Relaxed point defects in SiSc4C6Ta4 (P2/m)

Each is one defect in a periodic cell, named by the atoms that it adds and removes. Nearby atoms may have rearranged, and its site needn't be the most stable one. Unless it was free, the lattice is the bulk crystal's, which may come from another functional.

One interstitial He atom (C12HeSc8Si2Ta8, net moment 0.5 μB), relaxed in r2SCAN with the lattice free:
31
Lattice="0 6.4484 0 5.6077 -3.2242 -0.0009 7.4789 0 -11.6092" pbc="T T T"
Sc 6.54 1.614 -9.653
Sc 9.301 -0.012 -9.608
Sc 9.301 3.239 -9.608
Sc 6.547 4.838 -9.597
C 8.401 -1.611 -8.395
C 5.58 0.006 -8.413
C 8.397 1.614 -8.41
C 5.58 3.221 -8.413
Ta 7.449 0.008 -7.096
Ta 4.669 1.614 -7.105
Ta 7.449 3.219 -7.096
Ta 4.66 4.838 -7.107
C 9.328 0.001 -5.882
C 6.525 1.614 -5.877
C 9.328 3.227 -5.882
C 6.526 4.838 -5.882
Ta 8.383 -1.611 -4.653
Ta 5.599 0.002 -4.666
Ta 8.387 1.614 -4.659
Ta 5.599 3.225 -4.666
C 4.645 1.614 -3.35
C 4.652 4.838 -3.374
C 7.469 -0.006 -3.34
C 7.469 3.233 -3.34
Sc 3.757 -0.026 -2.163
Sc 3.757 3.253 -2.163
Sc 6.48 -1.611 -2.14
Sc 6.516 1.614 -2.135
He 2.785 1.614 -0.894
Si 5.581 0.052 -0.075
Si 5.581 3.175 -0.075
